Relaxed structures: amorphous Co65B22Zr13

A learned potential made each cell by melting and quenching, and DFT then relaxed it at 0 K.

A cell of the glass, with its volume free (B22Co64Zr13), relaxed in r2SCAN:
99
Lattice="10.303 0 0 0 10.303 0 0 0 10.303" pbc="T T T"
Co 9.832 1.301 0.089
Co 0.741 5.82 0.071
B 6.837 6.764 0.499
B 1.717 7.654 0.541
B 6.616 10.244 0.527
B 3.731 3.743 0.687
Co 2.304 10.013 0.711
Co 9.073 7.032 0.75
B 8.119 0.682 0.928
Co 3.242 5.969 0.946
Co 5.598 5.003 0.979
Zr 5.997 2.393 1.139
B 10.199 3.061 1.209
Co 3.355 1.78 1.341
Co 1.658 3.99 1.567
Co 7.428 8.548 1.686
Co 4.856 9.744 1.705
Co 1.064 1.491 1.833
Zr 10.224 9.33 1.794
Co 8.593 2.283 2.02
Co 9.648 4.961 2.04
Co 5.204 7.384 1.999
Co 2.887 8.186 2.1
Co 7.28 6.079 2.358
Co 1.141 6.54 2.439
Co 7.068 0.365 2.611
Co 3.932 3.943 2.57
B 7.932 4.06 2.599
B 5.09 5.573 2.834
Co 9.207 7.113 3.216
Co 2.453 10.22 3.169
Co 6.204 4.113 3.434
B 2.168 4.557 3.521
Co 3.369 6.293 3.486
Co 2.414 2.39 3.554
B 7.173 7.861 3.593
B 8.745 1.054 3.696
Zr 4.836 1.18 3.707
Zr 10.222 3.156 3.792
Co 8.584 9.3 3.907
B 2.249 7.957 3.994
Co 0.41 0.57 4.137
Co 4.206 8.612 4.06
Co 8.296 5.175 4.315
Co 7.579 2.646 4.46
Co 5.819 6.615 4.479
Co 0.358 8.505 4.497
B 7.233 0.7 4.578
Co 6.385 9.279 4.907
Zr 4.18 4.167 5.116
Zr 0.941 6.096 5.153
Co 1.635 3.737 5.509
Co 3.178 1.549 5.583
Co 6.672 4.512 5.877
Co 3.54 6.803 5.909
B 4.707 10.074 5.894
Co 5.888 1.434 6.03
Zr 8.225 7.331 6
B 4.899 8.351 5.961
Zr 2.321 9.37 6.064
Zr 9.008 0.299 6.168
Co 0.803 1.669 6.192
Zr 9.26 4.003 6.679
B 2.656 5.056 6.702
Co 5.719 6.753 6.921
Co 0.339 7.949 7.062
B 4.848 2.778 7.279
Co 7.189 2.711 7.373
Co 2.744 2.989 7.449
Co 4.042 0.797 7.603
B 1.998 1.049 7.654
Co 1.05 4.774 7.714
Co 4.431 4.788 7.661
Zr 6.602 9.691 7.786
Co 7.238 5.374 7.914
B 0.861 2.637 7.987
Co 4.405 8.533 7.978
B 9.043 8.73 8.019
Co 9.249 2.023 8.245
Co 0.207 0.065 8.388
B 5.703 1.696 8.443
Co 9.711 6.224 8.389
Zr 2.55 6.748 8.516
Co 2.373 9.576 8.777
Co 7.798 7.351 8.998
Co 6.076 3.74 9.081
Co 4.086 2.588 9.342
Co 5.446 6.411 9.306
Co 7.338 1.458 9.489
Co 2.429 4.23 9.519
Co 0.274 8.248 9.514
Co 1.901 1.643 9.615
Co 0.222 3.556 9.645
B 4.34 4.822 9.71
Co 8.481 9.551 9.825
Co 4.635 0.291 9.851
Co 5.998 8.527 10.078
Zr 8.208 4.514 10.263
Co 3.768 8.212 10.278

A cell of the glass, with its volume free (B22Co66Zr13), relaxed in r2SCAN:
101
Lattice="10.3615 0 0 0 10.3615 0 0 0 10.3615" pbc="T T T"
Co 3.634 10.148 0.041
Zr 3.518 2.571 0.105
Co 6.079 9.597 0.332
Co 7.259 1.373 0.459
B 8.829 5.004 0.601
B 9.426 8.371 0.581
Zr 0.972 10.168 0.614
B 4.587 8.309 0.666
Co 6.823 5.221 0.973
Zr 0.749 6.81 1.004
Co 5.957 3.133 1.244
Co 0.147 4.02 1.338
Co 9.464 1.503 1.741
Co 2.691 4.862 1.68
Co 2.875 8.451 1.715
B 4.656 4.551 1.75
Zr 7.263 7.78 1.789
B 7.908 10.246 1.839
Co 1.615 2.272 1.888
Co 4.666 6.586 1.934
Co 3.423 0.692 2.276
Co 8.188 3.474 2.286
Co 9.55 9.251 2.314
Co 8.877 5.787 2.408
B 2.524 6.673 2.694
Co 5.033 9.189 2.692
Co 4 2.957 2.882
Zr 6.311 1.29 2.959
Co 0.963 0.291 3.199
B 1.794 3.843 3.178
Co 0.848 5.609 3.347
Co 10.283 3.003 3.537
Zr 6.26 4.906 3.582
B 5.661 7.479 3.677
Co 1.303 8.163 3.753
Co 7.524 9.321 3.826
Co 3.386 5.109 3.897
Co 3.731 7.548 3.946
Co 9.398 7.428 4.001
Co 9.084 0.723 4.08
Co 3.121 9.72 4.108
B 10.068 9.343 4.255
Co 9.195 4.881 4.545
Zr 2.309 1.9 4.624
Co 7.96 2.836 4.589
Co 7.299 7.081 4.674
B 2.163 6.462 4.754
Co 4.829 1.122 4.924
Co 4.497 3.596 5.341
Co 1.212 4.26 5.313
Co 5.411 8.963 5.253
Co 5.056 6.465 5.565
Co 7.256 0.437 5.662
Co 0.419 6.614 5.711
Co 1.059 9.964 5.787
Co 7.247 4.931 5.95
B 8.681 6.474 6
Co 2.743 8.085 6.04
Zr 9.862 2.077 6.262
Co 3.388 10.294 6.34
Co 3.054 5.429 6.389
B 2.725 3.408 6.466
Zr 9.054 9.069 6.545
B 3.874 2.038 6.586
B 5.457 0.15 6.716
B 5.427 4.855 6.723
Zr 6.433 2.537 6.759
Co 9.619 4.765 6.885
B 6.644 9.252 6.937
Co 6.812 7.192 6.983
Co 1.98 1.708 7.398
Co 4.236 3.653 7.848
Co 1.383 4.053 7.785
Co 9.197 6.806 7.923
Co 4.679 6.165 8.06
Zr 1.578 6.89 8.115
Co 4.188 1.052 8.318
B 9.384 3.366 8.337
Zr 4.621 8.689 8.298
Co 2.096 9.569 8.255
Co 6.639 0.273 8.44
Co 0.104 0.391 8.376
Co 8.445 1.63 8.413
Zr 7.209 4.976 8.652
B 3.186 5.085 8.739
Co 7.445 8.38 8.848
B 2.206 0.95 9.192
Co 10.211 8.46 9.152
Co 6.003 2.671 9.332
Co 10.004 4.939 9.307
Co 0.665 2.45 9.658
B 5.372 0.86 9.94
Co 1.797 4.648 10.034
Co 5.874 7.004 9.981
B 2.439 8.414 9.979
B 9.453 1.288 10.059
Co 4.73 4.845 10.125
Co 8.598 6.773 10.207
Co 8.578 3.182 10.256
Co 3.313 6.665 10.256
Co 8.553 9.936 10.291

A cell of the glass, with its volume free (B22Co64Zr13), relaxed in r2SCAN:
99
Lattice="10.3376 0 0 0 10.3376 0 0 0 10.3376" pbc="T T T"
Co 10.001 0.71 0.037
Co 5.496 8.316 0.101
Co 1.791 1.466 0.546
Co 4.564 5.931 0.502
Zr 3.754 3.158 0.905
B 8.556 6.201 0.907
Zr 2.08 5.846 0.969
Co 6.509 2.468 1.195
Co 8.926 2.607 1.214
Co 10.325 7.328 1.174
Co 9.989 4.882 1.323
Zr 1.646 9.433 1.508
Co 6.549 6.513 1.59
Co 3.894 7.968 1.727
Zr 4.866 0.202 1.762
Co 7.665 4.432 1.856
B 5.593 4.572 1.878
Co 9.248 9.283 1.883
Co 1.056 3.138 1.953
Co 6.92 8.846 2.05
Co 7.527 0.821 2.386
Co 10.24 1.182 2.458
B 0.435 6.112 2.785
Co 4.23 5.722 2.929
Co 8.755 6.476 2.866
B 0.01 7.915 3.15
Co 5.395 2.546 3.23
Co 2.024 7.411 3.207
B 7.475 2.707 3.274
Co 1.953 4.783 3.346
Zr 2.724 1.683 3.499
B 8.801 10.171 3.515
Co 6.48 4.698 3.805
Co 6.76 7.33 3.755
Co 4.636 8.057 3.827
Zr 9.41 4.18 4.022
Co 2.911 9.495 3.989
Co 0.524 9.878 4.162
Co 8.771 1.581 4.406
Co 8.802 8.299 4.41
Co 4.129 3.993 4.645
B 5.39 6.163 4.611
Zr 6.36 10.194 4.589
Co 0.258 6.521 4.732
Co 0.621 2.216 4.86
B 8.958 10.051 5.216
Co 8.016 6.162 5.269
Co 6.901 2.812 5.353
Co 1.508 4.456 5.512
Zr 3.194 6.632 5.539
B 2.628 2.801 5.62
Co 2.143 0.673 6.003
Co 5.883 7.729 5.981
B 8.083 0.951 6.099
Co 3.863 9.419 6.093
Co 5.737 5.109 6.232
Co 1.314 8.509 6.159
B 7.776 4.355 6.333
Co 10.167 0.482 6.587
Zr 4.641 1.791 6.562
B 0.901 6.314 6.618
Co 9.524 7.56 6.583
Co 7.853 9.274 6.64
Co 9.772 4.911 6.712
Co 8.888 2.558 6.946
Co 3.368 4.104 7.019
B 5.738 9.656 6.952
Co 1.182 2.699 7.096
Co 6.887 0.961 7.626
B 1.301 4.801 7.558
Co 7.734 6.096 7.616
B 5.757 6.62 7.592
Co 6.471 3.556 7.843
Co 4.223 7.985 7.848
B 8.491 4.215 8.046
Co 2.37 6.478 7.986
B 8.377 7.94 8.179
Co 6.495 8.38 8.341
B 9.136 1.057 8.382
Co 4.467 5.502 8.54
Co 9.55 9.439 8.519
Zr 1.848 9.818 8.492
Co 2.938 2.026 8.627
B 4.404 3.455 8.694
Co 4.758 10.152 8.737
Zr 10.274 6.512 9.014
Co 2.45 4.335 9.195
Co 7.927 2.449 9.357
Zr 0.124 3.207 9.376
Co 5.423 1.897 9.454
Co 6.468 6.347 9.534
Co 3.086 7.585 9.804
Co 8.255 4.809 9.873
Zr 7.46 0.022 10.122
B 3.489 0.747 10.092
Co 5.979 4.152 10.122
Co 8.185 7.864 10.238
B 9.971 8.925 10.322
B 3.663 9.365 10.311

A cell of the glass, with its volume free (B22Co66Zr13), relaxed in r2SCAN:
101
Lattice="10.3502 0 0 0 10.3502 0 0 0 10.3502" pbc="T T T"
Co 4.622 0.209 0.005
Co 9.814 1.669 0.21
Co 5.926 3.823 0.186
Co 2.092 4.535 0.153
Co 7.73 5.4 0.158
Co 8.65 9.9 0.155
Co 3.139 2.105 0.311
Co 10.086 4.184 0.314
B 4.177 5.261 0.474
Co 9.359 7.424 0.635
Co 6.508 9.458 0.699
B 2.757 10.345 0.707
B 1.048 7.68 0.784
B 1.239 2.821 0.91
Co 4.713 7.916 0.927
Co 0.443 9.583 1.014
Co 7.983 3.066 1.09
B 0.535 5.951 1.08
Co 2.637 6.52 1.389
Co 7.105 7.303 1.572
Co 5.694 1.924 1.818
Co 7.715 0.78 1.948
Co 1.748 1.098 1.971
Co 5.408 5.591 1.994
B 6.451 3.898 2.152
Co 4.368 10.048 2.226
Zr 3.34 3.82 2.337
Co 2.316 8.794 2.304
Zr 8.799 5.209 2.472
Co 8.936 9.187 2.513
Co 0.98 4.652 2.57
Zr 9.892 2.157 2.747
Co 0.305 7.272 2.712
B 0.554 9.827 2.949
Co 6.434 8.979 3.057
B 8.432 7.456 3.257
Co 4.512 7.693 3.283
Co 3.955 1.574 3.512
Co 7.635 3.109 3.63
B 4.426 5.725 3.706
Co 2.533 6.513 3.808
Co 5.419 3.681 3.889
B 0.638 5.846 4.109
Co 1.975 0.072 4.174
Co 1.575 2.443 4.168
B 2.881 8.595 4.222
Co 9.697 0.16 4.387
Zr 6.662 0.82 4.466
B 1.959 4.459 4.49
Zr 6.628 6.218 4.6
Co 4.375 9.855 4.602
B 3.362 3.048 4.718
Co 8.076 8.677 4.818
Co 9.311 6.552 4.901
B 5.995 8.703 5.182
Zr 0.69 8.325 5.345
B 2.998 1.323 5.437
Zr 9.912 4.037 5.411
Co 3.843 4.822 5.387
Co 8.672 1.951 5.585
Co 4.789 2.281 5.889
Co 6.85 3.623 5.983
Co 1.447 5.834 5.952
Zr 3.921 7.279 5.999
B 7.136 9.373 6.427
Co 2.79 9.703 6.383
Co 2.255 3.278 6.457
Co 8.928 10.123 6.534
Zr 0.771 1.097 6.598
Co 5.35 10.091 6.71
Co 8.08 5.452 6.757
Co 6.399 7.561 6.976
Co 8.69 7.775 7.016
Co 7.09 1.383 7.159
B 4.215 3.805 7.163
B 0.079 6.641 7.221
Co 5.51 5.359 7.471
Co 2.764 5.185 7.734
Co 2.023 7.666 7.729
Co 0.454 4.643 7.895
Zr 3.449 1.425 8.031
Co 5.748 2.895 8.159
B 2.15 9.613 8.205
B 7.191 6.134 8.398
Co 7.3 9.72 8.412
Co 9.218 0.967 8.5
B 5.697 0.705 8.603
Zr 8.333 3.508 8.603
Zr 4.692 8.673 8.676
Zr 10.222 8.781 8.763
Co 9.201 6.105 8.853
Co 1.169 2.807 8.958
Co 3.957 3.921 9.283
Co 3.424 6.489 9.42
Co 1.038 6.421 9.496
Co 7.507 7.754 9.53
Co 1.387 0.579 9.605
Co 5.676 6.171 9.8
Co 7.065 1.397 9.937
B 5.084 2.072 9.888
Co 2.453 8.678 10.065
